Relaxed crystal structures

ZnGeO3 (C2/c), relaxed in r2SCAN:
{"group": "C2/c", "cell": {"a": 9.749, "b": 9.072, "c": 5.186, "beta": 102.93}, "sites": [["Zn", "4e", 0, 0.9052, 0.25], ["Zn", "4e", 0, 0.2643, 0.25], ["Ge", "8f", 0.3003, 0.0926, 0.2196], ["O", "8f", 0.1165, 0.0895, 0.1336], ["O", "8f", 0.383, 0.2433, 0.3871], ["O", "8f", 0.359, 0.0668, -0.0812]]}

Zn2As2O7 (Fdd2), relaxed in r2SCAN:
{"group": "Fdd2", "cell": {"a": 21.495, "b": 7.805, "c": 6.407}, "sites": [["Zn", "16b", 0.179, 0.3126, 0.75], ["As", "16b", 0.1952, 0.3989, 0.2411], ["O", "16b", 0.2324, 0.5875, 0.2631], ["O", "16b", 0.1499, 0.4023, 0.0252], ["O", "16b", 0.1597, 0.3265, 0.4525], ["O", "8a", 0.25, 0.25, 0.1578]]}
